Relaxed structures: Fm-3m SrF2(111) on P42/nmc ZrO2(101)

3 cells of SrF2(111) on 2 of ZrO2(101), with [11-2] along [010]; the film is strained by +3.2% and +1.7% in the plane and −2.1% along its normal. The learned potential PET-MAD placed the film on the substrate, for up to three pairs of terminations. DFT then relaxed up to 6 Å on each side of the interface, with the rest of the substrate held and the rest of the film rigid, and the same atoms of each slab alone.

The strained slab of Fm-3m SrF2(111) alone (36 F and 18 Sr atoms), relaxed in r2SCAN+rVV10:
54
Lattice="-7.1917 0 0 -3.5958 -6.3232 0 0 0 32" pbc="T T F"
F -4.394 -4.35 7.093
F -7.99 -2.242 7.093
F -4.394 -0.135 7.093
Sr -6.79 -4.349 7.854
Sr -3.194 -2.242 7.854
Sr -6.79 -0.134 7.854
F -9.19 -4.349 8.649
F -5.594 -2.242 8.649
F -1.998 -0.134 8.649
F -6.779 -4.348 10.303
F -3.183 -2.24 10.303
F -6.779 -0.133 10.303
Sr -9.181 -4.347 11.105
Sr -5.585 -2.24 11.105
Sr -1.989 -0.132 11.105
F -4.39 -4.347 11.895
F -7.986 -2.24 11.895
F -4.39 -0.132 11.895
F -9.177 -4.346 13.583
F -5.582 -2.239 13.583
F -1.986 -0.131 13.583
Sr -4.386 -4.346 14.371
Sr -7.982 -2.239 14.371
Sr -4.386 -0.131 14.371
F -6.787 -4.347 15.16
F -3.191 -2.24 15.16
F -6.787 -0.132 15.16
F -4.383 -4.346 16.847
F -7.979 -2.239 16.847
F -4.383 -0.131 16.847
Sr -6.783 -4.346 17.636
Sr -3.187 -2.239 17.636
Sr -6.783 -0.131 17.636
F -9.184 -4.347 18.424
F -5.588 -2.24 18.424
F -1.992 -0.132 18.424
F -6.78 -4.346 20.112
F -3.184 -2.239 20.112
F -6.78 -0.131 20.112
Sr -9.185 -4.346 20.902
Sr -5.589 -2.239 20.902
Sr -1.993 -0.131 20.902
F -4.389 -4.346 21.697
F -7.985 -2.238 21.697
F -4.389 -0.13 21.697
F -9.168 -4.346 23.355
F -5.573 -2.238 23.355
F -1.977 -0.13 23.355
Sr -4.379 -4.347 24.147
Sr -7.975 -2.239 24.147
Sr -4.379 -0.132 24.147
F -6.772 -4.343 24.907
F -3.176 -2.236 24.907
F -6.772 -0.128 24.907
